Relaxed structures: Cmc21 Al4CO4(010) on P42/mnm MgF2(101)

1 cell of Al4CO4(010) on 2 of MgF2(101), with [100] along [10-1]; the film is strained by +1.1% and −4.1% in the plane and +1.8% along its normal. The learned potential PET-MAD placed the film on the substrate, for up to three pairs of terminations. DFT then relaxed up to 6 Å on each side of the interface, with the rest of the substrate held and the rest of the film rigid, and the same atoms of each slab alone.

The interface (40 Al, 10 C, 64 F, 32 Mg and 40 O atoms), relaxed in r2SCAN+rVV10:
186
Lattice="0 5.495 0 -9.1727 0 0 0 0 56" pbc="T T F"
F -8.264 2.258 7.079
F -3.678 2.258 7.079
F -7.792 5.004 7.077
F -3.205 5.004 7.077
Mg -9.043 0.723 7.866
Mg -4.457 0.723 7.866
Mg -7.01 3.471 7.865
Mg -2.424 3.471 7.865
F -5.986 1.837 8.532
F -1.399 1.837 8.532
F -5.483 4.585 8.533
F -0.896 4.585 8.533
F -8.271 0.598 9.656
F -3.684 0.598 9.656
F -7.782 3.345 9.656
F -3.196 3.345 9.656
Mg -6.859 1.75 10.366
Mg -2.273 1.75 10.366
Mg -4.607 4.497 10.366
Mg -0.021 4.497 10.366
F -5.982 0.156 11.131
F -1.395 0.156 11.131
F -5.484 2.903 11.131
F -0.897 2.903 11.131
F -7.784 1.682 12.141
F -3.198 1.682 12.141
F -8.268 4.429 12.141
F -3.682 4.429 12.141
Mg -6.88 0.093 12.906
Mg -2.293 0.093 12.906
Mg -4.586 2.84 12.906
Mg 0 2.84 12.906
F -5.491 1.252 13.671
F -0.905 1.252 13.671
F -5.975 3.999 13.671
F -1.388 3.999 13.671
F -7.784 0.015 14.667
F -3.198 0.015 14.667
F -8.268 2.762 14.667
F -3.682 2.762 14.667
Mg -4.586 1.173 15.432
Mg 0 1.173 15.432
Mg -6.88 3.921 15.432
Mg -2.293 3.921 15.432
F -5.975 2.332 16.197
F -1.388 2.332 16.197
F -5.491 5.08 16.197
F -0.905 5.08 16.197
F -8.268 1.095 17.194
F -3.682 1.095 17.194
F -7.784 3.842 17.194
F -3.198 3.842 17.194
Mg -6.88 2.254 17.958
Mg -2.293 2.254 17.958
Mg -4.586 5.001 17.958
Mg 0 5.001 17.958
F -5.975 0.665 18.723
F -1.388 0.665 18.723
F -5.491 3.413 18.723
F -0.905 3.413 18.723
F -7.784 2.175 19.72
F -3.198 2.175 19.72
F -8.268 4.923 19.72
F -3.682 4.923 19.72
Mg -6.88 0.587 20.484
Mg -2.293 0.587 20.484
Mg -4.586 3.334 20.484
Mg 0 3.334 20.484
F -0.927 1.761 21.239
F -1.394 4.497 21.248
F -5.499 1.75 21.288
F -5.937 4.513 21.282
F -7.793 0.484 22.224
F -8.247 3.258 22.218
F -3.216 0.516 22.274
F -3.676 3.235 22.275
Mg -0.006 1.68 22.966
Mg -6.85 4.409 23.047
Mg -2.292 4.423 23.012
Mg -4.606 1.651 23.1
F -0.91 0.1 23.765
F -1.377 2.856 23.822
F -5.952 2.833 23.86
F -5.527 0.104 23.958
F -8.192 1.626 24.607
F -7.813 4.334 24.731
F -3.188 4.365 24.76
F -3.765 1.576 24.965
Mg -9.075 0.115 25.484
Mg -6.976 2.735 25.646
Mg -2.32 2.742 25.559
Mg -4.565 5.353 25.754
F -1.291 1.309 26.23
F -5.647 3.913 26.366
O -0.204 4.149 26.881
F -2.945 3.794 27.128
F -4.69 0.905 27.501
C -7.646 1.351 27.475
Al -8.776 2.799 27.954
Al -8.704 5.385 28.087
Al -6.067 1.247 28.606
Al -2.089 4.069 28.598
O -1.129 2.65 28.914
O -7.935 4.05 28.942
O -1.139 5.493 28.921
O -5.684 2.605 29.763
O -3.347 4.07 29.779
O -5.746 5.463 29.857
Al -1.457 1.322 30.032
Al -6.76 4.006 30.213
Al -4.15 2.768 30.699
Al -4.174 5.335 30.727
C -3.055 1.303 31.097
O -0.021 1.274 31.103
O -4.65 4.032 31.927
C -7.578 4.01 31.975
Al -8.694 2.545 32.307
Al -8.702 5.48 32.299
Al -2.207 1.27 32.826
Al -6.013 4.011 33.121
O -1.135 5.345 33.137
O -7.9 1.264 33.243
O -1.114 2.67 33.153
O -3.311 1.262 34.167
O -5.699 2.668 34.253
Al -1.425 4.013 34.285
O -5.721 5.345 34.27
Al -6.789 1.266 34.582
Al -4.108 2.543 35.105
Al -4.127 5.483 35.108
C -3.004 4.017 35.407
O -0.001 4.021 35.403
C -7.591 1.27 36.326
O -4.59 1.272 36.33
Al -8.713 2.737 36.627
Al -8.696 5.292 36.63
Al -2.202 4.015 37.151
Al -6.013 1.263 37.448
O -1.135 2.598 37.464
O -1.114 5.417 37.48
O -7.9 4.011 37.57
O -3.311 4.009 38.494
Al -1.425 1.265 38.612
O -5.721 2.597 38.596
O -5.699 5.416 38.58
Al -6.789 4.014 38.909
Al -4.127 2.736 39.435
Al -4.108 5.29 39.432
C -3.004 1.27 39.734
O -0.001 1.273 39.73
C -7.591 4.018 40.653
O -4.59 4.02 40.657
Al -8.696 2.545 40.957
Al -8.713 5.485 40.954
Al -2.202 1.267 41.478
O -1.114 2.67 41.807
Al -6.013 4.011 41.775
O -1.135 5.345 41.79
O -7.9 1.264 41.897
O -3.311 1.262 42.821
O -5.699 2.668 42.907
Al -1.425 4.013 42.939
O -5.721 5.345 42.923
Al -6.789 1.266 43.236
Al -4.106 2.549 43.741
Al -4.117 5.474 43.743
C -3 4.014 44.084
O -0.04 4.019 44.182
O -4.606 1.268 44.907
C -7.691 1.271 44.952
Al -8.769 2.742 45.41
Al -8.77 5.295 45.411
Al -6.052 1.27 45.941
Al -2.296 4.016 45.887
O -1.212 2.589 46.213
O -1.212 5.442 46.215
O -8.036 4.018 46.511
O -5.748 2.562 47.021
O -5.743 5.462 47.006
Al -1.93 1.268 47.163
O -3.379 4.014 47.248
Al -6.539 4.016 47.478
Al -4.285 2.723 48.134
Al -4.285 5.309 48.126
C -3.204 1.268 48.474
O -5.332 4.02 48.931

The strained slab of Cmc21 Al4CO4(010) alone (40 Al, 10 C and 40 O atoms), relaxed in r2SCAN+rVV10:
90
Lattice="0 5.495 0 -9.1727 0 0 0 0 35.84" pbc="T T F"
O -0.751 4.043 7.027
C -7.796 1.359 7.458
Al -8.892 5.396 7.769
Al -8.86 2.813 7.866
Al -1.937 4.104 8.462
O -7.979 4.141 8.706
O -1.244 0.151 8.78
Al -6.525 1.316 8.778
O -1.082 2.748 9.084
O -3.438 4.067 9.419
O -5.794 0.001 9.73
O -5.785 2.648 9.696
Al -1.465 1.346 9.994
Al -6.872 4.066 10.047
Al -4.176 2.784 10.511
Al -4.181 5.333 10.523
O -0.028 1.234 11.031
C -3.105 1.309 10.982
O -4.626 4.05 11.752
C -7.583 4.002 11.851
Al -8.695 2.531 12.184
Al -8.701 5.464 12.203
Al -2.216 1.264 12.7
O -1.109 2.663 13.03
Al -6.008 4.004 12.997
O -1.13 5.338 13.013
O -7.896 1.257 13.119
O -3.307 1.255 14.043
O -5.694 2.661 14.13
O -5.716 5.338 14.146
Al -1.421 4.006 14.162
Al -6.784 1.259 14.459
Al -4.104 2.536 14.981
Al -4.122 5.476 14.984
O -9.17 4.014 15.28
C -2.999 4.01 15.284
C -7.586 1.264 16.202
O -4.585 1.265 16.206
Al -8.709 2.731 16.503
Al -8.692 5.285 16.506
Al -2.198 4.008 17.028
Al -6.008 1.256 17.324
O -1.13 2.591 17.34
O -7.896 4.004 17.446
O -1.109 5.41 17.356
O -3.307 4.003 18.37
Al -1.421 1.258 18.489
O -5.716 2.59 18.473
O -5.694 5.409 18.457
Al -6.784 4.007 18.786
Al -4.122 2.729 19.311
Al -4.104 5.283 19.308
O -9.17 1.266 19.607
C -2.999 1.263 19.611
C -7.586 4.011 20.529
O -4.585 4.013 20.533
Al -8.692 2.538 20.833
Al -8.709 5.478 20.83
Al -2.198 1.26 21.355
O -1.109 2.663 21.683
Al -6.008 4.004 21.651
O -1.13 5.338 21.667
O -7.896 1.257 21.773
O -3.307 1.255 22.697
O -5.694 2.661 22.784
Al -1.421 4.006 22.816
O -5.716 5.338 22.8
Al -6.784 1.259 23.113
Al -4.102 2.542 23.618
Al -4.112 5.467 23.619
C -2.995 4.007 23.96
O -0.036 4.012 24.059
C -7.687 1.264 24.829
O -4.602 1.261 24.783
Al -8.764 2.735 25.286
Al -8.765 5.288 25.288
Al -6.048 1.263 25.818
Al -2.292 4.009 25.763
O -1.208 2.582 26.09
O -1.208 5.435 26.091
O -8.031 4.011 26.387
O -5.744 2.555 26.897
O -5.738 5.455 26.882
Al -1.926 1.262 27.039
O -3.374 4.007 27.124
Al -6.534 4.009 27.355
Al -4.281 2.716 28.01
Al -4.281 5.302 28.002
C -3.199 1.261 28.351
O -5.327 4.013 28.808
